Relaxed crystal structures

Cs4CuO4 (C2/m), relaxed in r2SCAN:
{"group": "C2/m", "cell": {"a": 10.239, "b": 6.664, "c": 6.602, "beta": 109.05}, "sites": [["Cs", "4i", 0.191, 0, 0.602], ["Cs", "4i", 0.3863, 0, 0.1704], ["Cu", "2a", 0, 0, 0], ["O", "8j", 0.1048, 0.193, 0.1752]]}

Na4CuO4 (I4/m), relaxed in r2SCAN:
{"group": "I4/m", "cell": {"a": 7.236, "c": 4.531}, "sites": [["Cu", "2a", 0, 0, 0], ["Na", "8h", 0.1981, 0.3956, 0], ["O", "8h", 0.2398, 0.0741, 0]]}

Cs2CuO2 (I4/mmm), relaxed in r2SCAN:
{"group": "I4/mmm", "cell": {"a": 4.38, "c": 13.675}, "sites": [["Cs", "4e", 0, 0, 0.3469], ["Cu", "2a", 0, 0, 0], ["O", "4e", 0, 0, 0.1257]]}

Rb3CuO3 (P63/m), relaxed in r2SCAN:
{"group": "P6_3/m", "cell": {"a": 7.947, "c": 5.798}, "sites": [["Cu", "2c", "1/3", "2/3", 0.25], ["Rb", "6h", 0.3694, 0.271, 0.25], ["O", "6h", 0.1251, 0.4298, 0.25]]}

Cs2CuO3 (C2/m), relaxed in r2SCAN:
{"group": "C2/m", "cell": {"a": 11.337, "b": 6.696, "c": 7.792, "beta": 104.11}, "sites": [["Cs", "2a", 0, 0, 0], ["Cs", "2c", 0, 0, 0.5], ["Cs", "4i", 0.1615, 0.5, 0.7237], ["Cu", "4i", 0.1643, 0.5, 0.2443], ["O", "8j", 0.0954, 0.2968, 0.3075], ["O", "4i", 0.2834, 0.5, 0.1469]]}

Rb3CuO3 (Cmcm), relaxed in r2SCAN:
{"group": "Cmcm", "cell": {"a": 9.128, "b": 11.291, "c": 5.822}, "sites": [["Cu", "4c", 0, 0.794, 0.25], ["O", "4c", 0, 0.6345, 0.25], ["O", "8g", 0.3259, 0.3637, 0.25], ["Rb", "4c", 0, 0.3927, 0.25], ["Rb", "8g", 0.2018, 0.116, 0.25]]}

Cs3CuO3 (P-1), no spin, relaxed in r2SCAN:
{"group": "P-1", "cell": {"a": 6.698, "b": 7.45, "c": 7.549, "alpha": 74.68, "beta": 81.93, "gamma": 61.45}, "sites": [["Cs", "2i", 0.1889, 0.0922, 0.0705], ["Cs", "2i", 0.2134, 0.4749, 0.6396], ["Cs", "2i", 0.2545, 0.9676, 0.5991], ["Cu", "2i", 0.3411, 0.5068, 0.1492], ["O", "2i", 0.1211, 0.7173, 0.2548], ["O", "2i", 0.2865, 0.3027, 0.3132], ["O", "2i", 0.4218, 0.6887, 0.9679]]}
